Relaxed structures from a DFT study of interstitial O in amorphous In-Ga-Zn oxide (In:Ga:Zn = 1:4:1)

They can include metastable forms and reference structures, such as a clean host or a free molecule. Learned potentials proposed many of the starting structures, and made any amorphous part.

A periodic cell (Ga48In12O103Zn12), relaxed in r2SCAN:
175
Lattice="12.9088 0 0 0 12.9088 0 0 0 12.9088" pbc="T T T"
In 2.767 10.147 0.012
In 1.179 0.126 0.252
O 8.026 1.421 0.345
O 10.744 9.36 0.347
O 4.826 10.853 0.457
Ga 7.338 4.194 0.563
O 6.778 5.99 0.6
O 12.4 1.257 0.699
Ga 6.229 9.739 0.891
O 0.209 3.653 0.993
Ga 4.447 12.56 1.01
Zn 10.768 0.18 1.133
Ga 0.832 5.381 1.134
O 7.837 10.699 1.096
O 12.8 11.477 1.171
Ga 8.944 6.677 1.296
O 10.085 2.131 1.367
O 4.193 6.788 1.442
O 2.671 12.266 1.403
O 3.855 3.009 1.498
In 11.932 8.016 1.503
O 8.99 4.857 1.581
Ga 11.787 2.69 2.014
O 7.021 3.161 2.018
O 2.351 9.589 1.958
O 0.651 6.902 2.127
Ga 6.011 6.975 2.12
O 7.736 7.748 2.186
Ga 8.385 1.808 2.351
O 10.326 7.171 2.435
O 5.446 8.853 2.357
Ga 0.811 10.556 2.517
O 4.718 0.405 2.667
O 9.409 12.793 2.715
Ga 2.596 3.121 2.842
In 5.391 2.427 2.935
O 1.807 4.752 2.868
Ga 8.452 11.128 2.885
Zn 3.525 5.774 3.007
Ga 3.669 8.914 3.013
O 11.48 4.187 3.095
O 12.723 9.158 3.153
Ga 9.65 4.457 3.277
O 1.82 1.569 3.362
Zn 2.87 12.799 3.435
O 11.886 1.378 3.512
O 5.465 6.017 3.596
O 6.983 1.225 3.838
O 9.126 2.755 3.825
O 2.855 7.437 3.835
O 6.867 11.109 3.787
Ga 0.867 7.74 3.86
O 9.458 10.003 3.879
O 1.386 11.592 3.891
In 9.039 7.923 3.985
O 4.012 3.501 4.113
Ga 10.592 0.221 4.196
Zn 0.102 4.732 4.168
Zn 5.773 12.568 4.176
O 8.915 5.739 4.425
Zn 6.151 9.456 4.43
O 4.224 9.987 4.397
Ga 0.451 1.587 4.603
O 11.522 11.628 4.65
O 12.748 6.487 4.803
O 7.171 7.965 5.061
O 4.04 12.649 5.212
Ga 5.993 6.542 5.297
O 0.554 3.244 5.354
In 8.069 1.944 5.539
O 1.404 8.483 5.538
Ga 10.624 10.194 5.541
Ga 0.398 11.439 5.459
O 10.442 8.332 5.568
O 9.69 0.623 5.736
Ga 3.594 10.916 5.846
Ga 3.974 4.243 5.856
Ga 2.912 7.402 5.851
O 0.542 0.371 5.998
Ga 11.673 7.128 6.112
O 4.722 7.638 6.08
O 5.653 4.92 6.223
Ga 8.933 5.38 6.208
O 2.653 5.543 6.16
O 6.005 1.792 6.41
O 8.271 3.709 6.55
Zn 4.053 1.109 6.566
O 12.381 10.226 6.555
O 1.943 10.947 6.59
O 10.626 5.723 6.718
O 3.153 2.847 6.764
O 9.525 10.898 6.926
Ga 1.391 3.422 6.995
O 4.831 10.401 7.114
Ga 1.017 9.367 7.255
O 7.674 6.086 7.447
Ga 9.891 12.662 7.449
O 5.931 2.554 7.666
Ga 6.832 4.286 7.694
O 2.441 8.038 7.724
Zn 5.297 8.557 7.657
Ga 0.351 0.421 7.837
O 0.331 4.673 7.829
O 12.474 7.594 7.773
O 8.59 1.009 8.118
Zn 11.299 4.742 8.162
In 1.423 6.316 8.232
O 11.531 0.081 8.293
O 4.422 0.28 8.35
O 0.88 2.152 8.295
Ga 5.049 11.467 8.602
O 10.963 2.948 8.666
In 8.61 10.101 8.717
O 9.482 8.123 8.776
O 6.954 8.736 8.825
O 6.883 11.516 8.801
Ga 7.917 7.127 8.938
Ga 9.273 2.415 9.121
Ga 11.177 7.516 9.111
O 1.486 12.7 9.143
Ga 5.132 1.762 9.22
O 8.149 3.819 9.181
O 1.235 9.763 9.199
O 5.728 4.496 9.266
O 2.844 5.159 9.304
O 4.691 7.578 9.296
O 9.437 11.878 9.455
Ga 12.544 2.748 9.554
Ga 4.499 5.783 9.67
Ga 7.811 12.87 9.659
O 10.938 5.809 9.751
In 2.938 8.678 9.785
O 4.381 10.335 9.926
Zn 2.146 1.274 10.211
O 6.643 1.403 10.226
Ga 1.041 11.268 10.177
O 3.769 2.329 10.279
O 1.254 7.081 10.306
O 7.395 6.244 10.502
Zn 5.901 9.304 10.461
In 10.994 12.842 10.491
Ga 7.1 4.23 10.634
O 9.446 1.457 10.75
O 11.482 8.371 10.717
O 12.537 1.348 10.788
O 0.352 3.877 10.801
Zn 1.72 5.145 10.877
O 12.283 11.274 10.961
O 8.737 9.745 11.151
O 4.742 6.045 11.533
O 7.407 12.224 11.491
Ga 0.135 7.749 11.574
O 2.011 11.645 11.714
In 10.676 5.308 11.754
Ga 9.947 8.562 11.776
Ga 6.396 6.838 11.926
O 3.187 8.411 11.905
O 8.536 4.056 11.98
Ga 6.721 0.956 12.067
O 11.069 3.347 12.098
O 6.05 3.521 12.092
O 1.91 1.863 12.166
In 3.997 2.718 12.348
Ga 12.896 2.673 12.259
O 6.282 8.642 12.254
Ga 8.644 11.185 12.337
Ga 9.477 2.424 12.408
O 9.434 6.916 12.418
O 10.312 11.989 12.538
Ga 12.025 10.559 12.638
O 5.002 0.854 12.678
O 2.185 5.462 12.736
O 12.33 6.399 12.714
Ga 3.482 6.767 12.698
O 0.49 9.168 12.693

A periodic cell (Ga48In12O103Zn12), relaxed in HSE06:
175
Lattice="12.9088 0 0 0 12.9088 0 0 0 12.9088" pbc="T T T"
In 1.179 0.131 0.243
O 8.028 1.426 0.345
O 10.782 9.345 0.351
O 4.811 10.855 0.456
Ga 7.325 4.197 0.554
O 6.776 5.994 0.6
O 12.411 1.26 0.71
Ga 6.218 9.745 0.878
O 0.197 3.661 0.99
Ga 4.437 12.558 1.012
Zn 10.768 0.18 1.131
Ga 0.835 5.38 1.131
O 7.833 10.688 1.103
O 12.82 11.476 1.154
Ga 8.938 6.666 1.306
O 10.088 2.125 1.36
O 4.196 6.81 1.421
O 2.664 12.302 1.403
O 3.849 2.986 1.488
In 11.923 8 1.522
O 8.976 4.854 1.594
O 2.371 9.619 1.94
Ga 11.783 2.688 2.015
O 7.009 3.154 1.999
O 0.626 6.881 2.141
Ga 6.006 6.978 2.117
O 7.732 7.727 2.201
Ga 8.382 1.819 2.338
O 5.448 8.86 2.348
O 10.314 7.177 2.44
Ga 0.824 10.562 2.501
O 4.725 0.399 2.663
O 9.41 12.785 2.721
Ga 2.612 3.12 2.85
In 5.39 2.415 2.912
O 1.822 4.746 2.857
Ga 8.455 11.122 2.89
Zn 3.502 5.813 2.979
Ga 3.672 8.933 3.004
O 11.475 4.176 3.1
O 12.745 9.158 3.131
Ga 9.65 4.46 3.279
O 1.815 1.586 3.382
Zn 2.859 12.816 3.435
O 11.875 1.38 3.523
O 5.438 6.027 3.586
O 6.978 1.242 3.833
O 9.116 2.759 3.811
O 2.841 7.467 3.819
O 6.883 11.117 3.807
Ga 0.86 7.743 3.865
O 9.45 9.991 3.885
O 1.373 11.597 3.884
In 9.034 7.916 3.993
O 4.031 3.462 4.111
Ga 10.579 0.224 4.202
Zn 0.094 4.737 4.173
Zn 5.779 12.574 4.17
O 8.933 5.735 4.439
Zn 6.157 9.458 4.418
O 4.228 9.991 4.391
Ga 0.44 1.594 4.611
O 11.504 11.635 4.669
O 12.736 6.494 4.805
O 7.161 7.95 5.05
O 4.042 12.653 5.209
Ga 5.974 6.539 5.283
O 0.543 3.247 5.361
In 8.062 1.963 5.514
O 1.403 8.466 5.545
Ga 10.619 10.19 5.546
Ga 0.392 11.443 5.452
O 10.441 8.331 5.567
O 9.665 0.632 5.736
Ga 3.978 4.237 5.839
Ga 2.909 7.392 5.847
Ga 3.602 10.924 5.836
O 0.525 0.37 6.002
O 2.669 5.539 6.122
Ga 11.664 7.124 6.12
O 4.714 7.635 6.074
O 5.655 4.919 6.213
Ga 8.936 5.372 6.219
O 6.019 1.794 6.447
O 8.26 3.705 6.545
O 12.389 10.221 6.542
Zn 4.064 1.114 6.566
O 1.947 10.941 6.564
O 10.623 5.72 6.733
O 3.146 2.852 6.754
O 9.53 10.902 6.935
Ga 1.389 3.428 6.996
O 4.834 10.407 7.104
Ga 1.028 9.374 7.242
Ga 9.887 12.668 7.443
O 7.688 6.074 7.462
Zn 5.296 8.561 7.647
O 5.941 2.544 7.674
Ga 6.828 4.285 7.695
O 2.432 8.032 7.724
Ga 0.333 0.433 7.837
O 0.349 4.697 7.814
O 12.46 7.591 7.778
O 8.605 0.986 8.154
Zn 11.323 4.748 8.173
O 11.517 0.086 8.297
O 4.437 0.272 8.347
O 0.85 2.163 8.289
In 1.413 6.333 8.252
Ga 5.061 11.461 8.593
O 10.952 2.963 8.693
In 8.615 10.093 8.71
O 9.481 8.126 8.784
O 6.963 8.733 8.818
O 6.891 11.5 8.808
Ga 7.92 7.127 8.941
Ga 9.27 2.405 9.142
Ga 11.174 7.521 9.118
O 1.466 12.716 9.143
Ga 5.153 1.736 9.226
O 8.129 3.792 9.189
O 1.257 9.783 9.184
O 5.734 4.532 9.259
O 2.841 5.184 9.311
O 4.683 7.593 9.288
O 9.44 11.846 9.48
Ga 12.524 2.721 9.571
Ga 4.497 5.8 9.666
Ga 7.823 12.844 9.669
O 10.95 5.816 9.764
In 2.94 8.69 9.772
O 4.384 10.335 9.909
Zn 2.158 1.275 10.215
O 6.649 1.366 10.24
Ga 1.04 11.276 10.171
O 3.796 2.307 10.288
O 1.242 7.088 10.304
Zn 5.897 9.296 10.447
O 7.403 6.255 10.511
In 10.986 12.824 10.498
Ga 7.094 4.246 10.632
O 11.483 8.368 10.723
O 12.512 1.336 10.807
O 9.46 1.451 10.767
O 0.359 3.851 10.798
Zn 1.703 5.148 10.876
O 12.287 11.271 10.958
O 8.746 9.72 11.183
O 4.742 6.071 11.523
O 7.427 12.201 11.503
Ga 0.135 7.753 11.578
O 2.006 11.646 11.713
In 10.693 5.318 11.756
Ga 9.962 8.549 11.795
Ga 6.395 6.841 11.93
O 3.184 8.422 11.883
O 8.526 4.053 11.984
Ga 6.741 0.92 12.074
O 11.066 3.365 12.104
O 6.034 3.551 12.083
O 1.914 1.855 12.16
In 4.021 2.691 12.347
Ga 12.891 2.672 12.266
O 6.272 8.644 12.25
Ga 8.659 11.161 12.349
Ga 9.477 2.437 12.407
O 9.454 6.905 12.438
O 10.319 11.973 12.546
Ga 12.051 10.547 12.633
O 5.027 0.845 12.692
O 2.174 5.495 12.731
O 12.33 6.409 12.714
Ga 3.481 6.783 12.682
O 0.516 9.173 12.673
In 2.761 10.144 12.899

A periodic cell (Ga48In12O103Zn12, charge -1, net moment 1 μB), relaxed in r2SCAN:
175
Lattice="12.9088 0 0 0 12.9088 0 0 0 12.9088" pbc="T T T"
O 8.015 1.403 0.128
In 2.761 10.148 0.122
In 1.278 0.158 0.33
O 10.798 9.406 0.297
Ga 7.234 4.256 0.515
O 6.787 6.118 0.507
O 4.963 10.819 0.513
O 12.442 1.25 0.711
Zn 10.914 0.073 1.039
O 0.091 3.669 0.968
Ga 0.778 5.379 1.13
O 12.87 11.467 1.136
Ga 4.546 12.542 1.104
Ga 8.756 6.771 1.214
Ga 6.427 9.573 1.185
O 7.875 10.755 1.155
O 10.048 2.089 1.276
O 3.823 2.961 1.523
O 4.162 6.608 1.455
In 11.844 7.998 1.498
O 2.761 12.23 1.469
O 8.818 4.952 1.593
O 6.878 3.065 1.881
Ga 11.707 2.659 2.013
O 2.273 9.582 2.039
Ga 8.333 1.821 2.091
O 0.547 6.896 2.137
Ga 5.908 6.963 2.096
O 7.57 7.977 2.052
O 10.129 7.301 2.384
O 5.285 8.8 2.472
Ga 0.741 10.569 2.584
O 10.053 12.294 2.576
O 4.796 0.441 2.73
Ga 2.519 3.138 2.801
O 1.667 4.734 2.83
Ga 8.339 11.528 2.849
O 7.668 0.385 3.018
In 5.344 2.512 3.086
O 11.354 4.166 3.084
Zn 3.531 5.696 3.09
Ga 3.56 8.953 3.147
O 12.639 9.152 3.143
Ga 9.53 4.494 3.243
O 1.861 1.559 3.4
O 11.907 1.378 3.535
Zn 2.946 12.797 3.539
O 5.568 5.982 3.596
O 8.909 2.799 3.667
O 2.804 7.388 3.842
Ga 0.808 7.733 3.86
O 6.815 11.008 3.921
O 1.353 11.635 3.921
O 3.889 3.782 4.037
In 8.963 8.002 3.993
O 9.104 10.177 3.995
Ga 10.734 0.043 4.131
Zn 0.005 4.706 4.138
Zn 5.941 12.688 4.21
O 8.895 5.782 4.433
O 4.111 10.039 4.498
Ga 0.474 1.586 4.622
Zn 6.003 9.412 4.581
O 12.703 6.468 4.796
O 11.584 11.469 4.796
O 6.09 1.661 4.93
O 7.169 7.965 5.068
Ga 6.013 6.52 5.317
O 4.057 12.723 5.285
In 8.125 1.909 5.384
O 0.491 3.251 5.359
O 10.495 8.387 5.488
O 1.356 8.555 5.503
Ga 0.45 11.424 5.546
O 9.718 0.544 5.599
Ga 3.881 4.33 5.871
Ga 2.892 7.492 5.85
Ga 10.76 10.164 5.866
Ga 3.603 11.054 5.949
O 0.499 0.373 6.024
O 4.729 7.702 5.984
Ga 11.647 7.106 6.116
O 5.59 4.915 6.215
Ga 8.883 5.321 6.205
O 2.614 5.657 6.217
Zn 4.553 1.33 6.487
O 8.246 3.626 6.502
O 3.114 2.875 6.671
O 10.572 5.73 6.718
O 1.935 10.979 6.661
O 12.427 10.264 6.808
Ga 1.367 3.394 6.994
O 9.528 10.895 7.021
O 4.721 10.384 7.233
Ga 1.077 9.379 7.349
O 7.623 6.002 7.396
Ga 9.912 12.683 7.371
O 5.809 2.447 7.606
Ga 6.715 4.106 7.647
Zn 5.329 8.556 7.633
O 2.436 8.078 7.706
O 0.349 4.683 7.822
O 12.463 7.556 7.766
Ga 0.358 0.413 7.866
O 8.606 1.045 7.958
Zn 11.339 4.773 8.14
In 1.484 6.312 8.222
O 11.513 0.082 8.278
O 4.421 0.283 8.326
O 0.871 2.147 8.317
O 7.01 8.707 8.521
O 10.973 2.962 8.582
Ga 5.024 11.494 8.66
O 6.864 11.561 8.726
Ga 7.882 7.135 8.82
O 9.496 8.11 8.808
In 8.521 10.091 8.814
Ga 9.274 2.459 9.008
O 8.086 3.79 9.141
Ga 11.176 7.492 9.113
Ga 5.117 1.81 9.168
O 4.634 7.527 9.157
O 1.479 12.711 9.189
O 5.722 4.542 9.263
O 2.838 5.088 9.299
O 1.368 9.762 9.292
Ga 7.792 0.054 9.436
O 9.348 11.921 9.473
Ga 12.506 2.741 9.555
Ga 4.472 5.784 9.644
O 10.967 5.784 9.762
In 3.102 8.724 9.853
O 4.398 10.487 10.102
Zn 2.167 1.303 10.204
O 6.621 1.302 10.205
Ga 1.101 11.275 10.235
O 3.793 2.315 10.318
O 1.32 7.059 10.313
O 7.394 6.33 10.461
In 10.959 12.819 10.469
O 9.412 1.477 10.606
Ga 7.086 4.342 10.598
O 11.543 8.368 10.698
O 12.482 1.342 10.782
O 0.347 3.848 10.8
Zn 1.719 5.111 10.866
O 12.308 11.271 10.953
O 8.773 9.759 11.141
O 4.736 6.165 11.492
Zn 5.718 10.48 11.463
Ga 0.178 7.707 11.56
O 7.118 11.938 11.575
Ga 9.998 8.586 11.727
In 10.63 5.311 11.757
Ga 6.362 7.052 11.807
O 2.034 11.643 11.794
Ga 6.667 0.806 12
O 11.028 3.334 12.019
O 8.505 4.105 11.959
O 3.242 8.445 11.989
O 5.993 3.632 12.054
O 1.904 1.873 12.178
Ga 9.43 2.421 12.266
Ga 12.863 2.651 12.252
In 4.027 2.705 12.373
O 9.451 6.967 12.405
O 6.314 8.787 12.376
Ga 8.623 11.17 12.359
O 10.211 12.085 12.405
Ga 12.167 10.498 12.601
O 4.976 0.803 12.679
O 2.135 5.479 12.732
O 12.294 6.405 12.711
Ga 3.468 6.751 12.711
O 0.567 9.123 12.673

A periodic cell (Ga48In12O103Zn12, charge -1, net moment 1 μB), relaxed in HSE06:
175
Lattice="12.9088 0 0 0 12.9088 0 0 0 12.9088" pbc="T T T"
O 8.009 1.439 0.113
In 2.759 10.147 0.114
In 1.269 0.152 0.324
O 10.827 9.391 0.303
Ga 7.226 4.258 0.5
O 6.783 6.115 0.502
O 4.947 10.822 0.514
O 12.444 1.245 0.72
Zn 10.898 0.068 1.049
O 0.087 3.667 0.968
Ga 0.775 5.375 1.127
O 12.879 11.459 1.128
Ga 4.533 12.542 1.106
Ga 8.749 6.769 1.217
Ga 6.425 9.573 1.179
O 7.868 10.751 1.15
O 10.05 2.081 1.266
O 4.162 6.63 1.44
O 3.822 2.956 1.512
In 11.834 7.987 1.518
O 2.748 12.25 1.464
O 8.814 4.957 1.594
O 6.869 3.083 1.876
Ga 11.704 2.649 2.01
O 7.561 7.966 2.044
O 2.294 9.601 2.031
Ga 8.327 1.841 2.067
Ga 5.905 6.967 2.086
O 0.515 6.872 2.154
O 10.117 7.308 2.392
O 5.29 8.807 2.469
Ga 0.755 10.568 2.573
O 10.044 12.279 2.596
O 4.777 0.452 2.723
Ga 2.533 3.137 2.802
O 1.678 4.729 2.818
Ga 8.308 11.557 2.831
O 7.652 0.412 2.97
In 5.349 2.501 3.073
O 11.354 4.152 3.082
Zn 3.524 5.709 3.07
Ga 3.566 8.958 3.146
O 12.66 9.148 3.129
Ga 9.536 4.495 3.232
O 1.851 1.579 3.416
O 11.898 1.369 3.545
Zn 2.929 12.815 3.538
O 8.907 2.808 3.645
O 5.551 5.995 3.584
O 2.795 7.401 3.83
Ga 0.806 7.732 3.867
O 9.111 10.143 3.945
O 6.841 11.039 3.927
O 1.339 11.636 3.915
O 3.905 3.773 4.026
In 8.973 7.96 4.015
Ga 10.73 0.031 4.141
Zn 0.003 4.712 4.135
Zn 5.915 12.685 4.205
O 8.913 5.764 4.445
Zn 6.033 9.433 4.539
O 4.123 10.035 4.495
Ga 0.461 1.594 4.629
O 12.697 6.474 4.802
O 11.572 11.467 4.837
O 6.095 1.668 4.916
O 7.168 7.955 5.046
In 8.117 1.923 5.339
Ga 5.995 6.526 5.298
O 4.047 12.727 5.283
O 0.475 3.253 5.365
O 10.501 8.389 5.502
O 1.363 8.548 5.506
Ga 0.457 11.432 5.544
O 9.692 0.549 5.59
Ga 2.893 7.484 5.847
Ga 3.886 4.33 5.858
Ga 10.798 10.15 5.926
Ga 3.62 11.054 5.938
O 0.49 0.375 6.029
O 4.725 7.698 5.982
Ga 11.641 7.091 6.128
O 5.593 4.923 6.204
Ga 8.888 5.294 6.213
O 2.626 5.656 6.203
Zn 4.54 1.333 6.491
O 8.231 3.607 6.493
O 1.95 10.979 6.638
O 3.101 2.886 6.656
O 10.574 5.708 6.716
O 12.457 10.267 6.826
Ga 1.359 3.399 6.993
O 9.544 10.897 7.04
O 4.721 10.388 7.231
Ga 1.113 9.39 7.341
O 7.646 5.983 7.408
Ga 9.909 12.694 7.351
O 5.781 2.462 7.618
Ga 6.708 4.105 7.646
Zn 5.333 8.559 7.627
O 2.432 8.069 7.705
O 0.366 4.701 7.818
O 12.446 7.542 7.772
Ga 0.339 0.422 7.869
O 8.618 1.025 7.983
Zn 11.36 4.781 8.154
In 1.487 6.321 8.232
O 11.496 0.086 8.277
O 4.436 0.273 8.326
O 0.842 2.155 8.309
O 7.03 8.698 8.492
O 10.963 2.978 8.607
Ga 5.036 11.487 8.656
O 6.873 11.544 8.729
Ga 7.893 7.131 8.816
O 9.501 8.112 8.815
In 8.524 10.082 8.821
Ga 9.271 2.448 9.02
O 8.064 3.76 9.142
Ga 11.178 7.496 9.126
Ga 5.125 1.789 9.175
O 4.622 7.545 9.154
O 1.455 12.722 9.193
O 5.731 4.581 9.254
O 2.84 5.112 9.311
O 1.4 9.778 9.283
Ga 7.799 0.033 9.437
O 9.34 11.894 9.516
Ga 12.489 2.719 9.569
Ga 4.473 5.804 9.643
O 10.969 5.791 9.775
In 3.113 8.741 9.855
O 4.407 10.493 10.099
Zn 2.167 1.302 10.218
O 6.625 1.27 10.204
Ga 1.096 11.278 10.232
O 3.809 2.293 10.332
O 1.296 7.058 10.309
O 7.399 6.341 10.462
In 10.949 12.802 10.478
O 9.426 1.477 10.614
Ga 7.083 4.355 10.59
O 11.543 8.367 10.708
O 12.456 1.331 10.796
O 0.362 3.815 10.799
Zn 1.698 5.117 10.865
O 12.307 11.264 10.954
O 8.775 9.737 11.161
O 4.737 6.188 11.485
Zn 5.713 10.484 11.473
Ga 0.175 7.702 11.569
O 7.121 11.928 11.589
Ga 10.009 8.58 11.744
In 10.635 5.321 11.76
Ga 6.366 7.054 11.809
O 2.023 11.635 11.797
Ga 6.679 0.791 11.999
O 11.028 3.354 12.027
O 5.984 3.648 12.041
O 8.501 4.113 11.953
O 3.237 8.455 11.977
O 1.903 1.855 12.181
Ga 9.433 2.436 12.256
Ga 12.858 2.644 12.26
In 4.047 2.68 12.376
O 9.462 6.963 12.42
O 6.304 8.784 12.38
Ga 8.627 11.156 12.356
O 10.207 12.078 12.412
Ga 12.189 10.483 12.6
O 4.997 0.797 12.691
O 2.12 5.514 12.728
O 12.287 6.409 12.715
Ga 3.467 6.764 12.699
O 0.586 9.12 12.663

A periodic cell (Ga48In12O103Zn12, charge -2), relaxed in r2SCAN:
175
Lattice="12.9088 0 0 0 12.9088 0 0 0 12.9088" pbc="T T T"
In 2.768 10.143 0.143
O 8.026 1.363 0.159
In 1.28 0.153 0.328
O 10.798 9.396 0.299
Ga 7.244 4.255 0.528
O 6.799 6.125 0.513
O 4.969 10.84 0.535
O 12.448 1.251 0.699
Zn 10.925 0.07 1.026
O 0.093 3.671 0.957
Ga 0.764 5.391 1.129
O 12.871 11.467 1.141
Ga 4.54 12.559 1.11
Ga 8.739 6.784 1.228
O 7.946 10.752 1.182
O 10.051 2.105 1.276
Ga 6.432 9.655 1.28
O 4.169 6.549 1.436
O 3.818 3.009 1.512
In 11.82 8.003 1.525
O 2.758 12.233 1.481
O 8.813 4.958 1.586
O 6.887 3.035 1.877
Ga 11.705 2.69 2.006
Ga 8.351 1.787 2.125
O 0.535 6.908 2.142
Ga 5.898 6.969 2.086
O 7.562 7.988 2.086
O 2.264 9.58 2.057
O 10.119 7.28 2.399
O 5.231 8.764 2.44
Ga 0.731 10.573 2.599
O 10.038 12.355 2.559
O 4.776 0.516 2.703
Ga 2.503 3.147 2.785
O 1.64 4.736 2.825
Ga 8.398 11.439 2.971
In 5.335 2.563 3.093
O 11.356 4.214 3.062
Zn 3.533 5.684 3.079
O 7.761 0.408 3.214
Ga 9.531 4.533 3.239
Ga 3.54 8.94 3.177
O 12.625 9.158 3.16
O 1.863 1.57 3.4
O 11.922 1.443 3.523
O 5.581 5.966 3.581
O 6.634 10.988 3.576
Zn 2.938 12.803 3.55
O 8.934 2.833 3.655
O 2.801 7.354 3.838
Ga 0.804 7.735 3.867
O 1.358 11.628 3.934
O 3.862 3.807 4.036
In 8.947 8.056 3.997
Ga 10.726 0.123 4.1
Zn 12.904 4.721 4.148
O 9.239 10.159 4.091
Zn 5.918 12.68 4.131
O 8.856 5.794 4.431
Zn 6.035 9.455 4.514
O 4.103 9.987 4.545
Ga 0.481 1.603 4.631
O 12.713 6.479 4.824
O 11.59 11.572 4.766
O 6.037 1.683 4.932
O 7.131 7.99 5.071
In 8.098 1.89 5.313
Ga 6.006 6.522 5.298
O 4.051 12.702 5.274
O 0.493 3.269 5.371
O 10.439 8.343 5.533
O 1.392 8.568 5.476
Ga 0.407 11.418 5.545
O 9.751 0.612 5.604
Ga 10.566 10.202 5.575
Ga 3.882 4.333 5.879
Ga 2.881 7.473 5.86
O 0.522 0.386 6.022
O 4.705 7.642 6.016
Ga 3.578 11.043 5.959
Ga 11.619 7.113 6.125
O 5.597 4.907 6.204
Ga 8.883 5.295 6.191
O 2.589 5.634 6.237
Zn 4.57 1.323 6.471
O 8.231 3.598 6.482
O 3.122 2.869 6.668
O 10.588 5.673 6.682
O 12.381 10.202 6.682
O 1.91 10.997 6.679
Ga 1.379 3.403 7
O 9.535 10.922 6.977
O 4.699 10.377 7.249
Ga 1.031 9.383 7.312
Ga 9.952 12.69 7.333
O 7.645 5.978 7.407
O 5.812 2.443 7.621
Ga 6.724 4.094 7.642
Zn 5.34 8.553 7.607
O 2.397 8.079 7.704
O 12.456 7.525 7.777
Ga 0.389 0.402 7.862
O 0.349 4.655 7.876
O 8.636 1.015 7.988
Zn 11.325 4.768 8.146
In 1.466 6.312 8.235
O 11.541 0.071 8.274
O 4.438 0.267 8.322
O 0.897 2.139 8.318
O 7.026 8.702 8.487
O 10.975 2.954 8.598
In 8.554 10.085 8.749
Ga 5.04 11.479 8.67
O 6.88 11.545 8.717
Ga 7.886 7.13 8.818
O 9.501 8.1 8.816
Ga 9.279 2.438 9.025
O 4.629 7.548 9.148
Ga 11.179 7.487 9.125
Ga 5.136 1.779 9.175
O 8.087 3.769 9.151
O 1.501 12.711 9.2
O 5.737 4.569 9.257
O 2.848 5.105 9.31
O 1.355 9.766 9.286
Ga 7.821 0.019 9.449
Ga 12.527 2.746 9.542
O 9.369 11.88 9.499
Ga 4.483 5.807 9.642
O 10.953 5.778 9.771
In 3.094 8.739 9.838
O 4.415 10.485 10.122
Zn 2.177 1.31 10.208
O 6.637 1.268 10.216
Ga 1.12 11.273 10.242
O 3.813 2.309 10.317
O 1.309 7.061 10.322
O 7.4 6.346 10.473
In 10.976 12.809 10.46
O 9.42 1.459 10.63
Ga 7.089 4.354 10.6
O 11.544 8.362 10.708
O 12.492 1.343 10.772
O 0.361 3.842 10.803
Zn 1.72 5.117 10.87
O 12.331 11.276 10.959
O 8.766 9.739 11.146
O 4.751 6.191 11.488
Zn 5.735 10.451 11.49
Ga 0.178 7.71 11.579
O 7.136 11.911 11.591
Ga 9.992 8.576 11.729
In 10.622 5.307 11.769
Ga 6.375 7.082 11.827
O 2.055 11.639 11.803
Ga 6.684 0.772 12.012
O 11.029 3.331 12.017
O 8.507 4.091 11.964
O 3.239 8.451 11.986
O 5.997 3.65 12.059
O 1.918 1.868 12.18
Ga 12.863 2.645 12.246
Ga 9.433 2.409 12.285
In 4.043 2.707 12.371
O 9.448 6.962 12.418
O 6.317 8.8 12.446
Ga 8.646 11.14 12.38
O 10.247 12.052 12.4
Ga 12.155 10.503 12.606
O 4.984 0.805 12.674
O 2.122 5.5 12.731
O 12.288 6.401 12.72
Ga 3.471 6.755 12.704
O 0.568 9.133 12.679
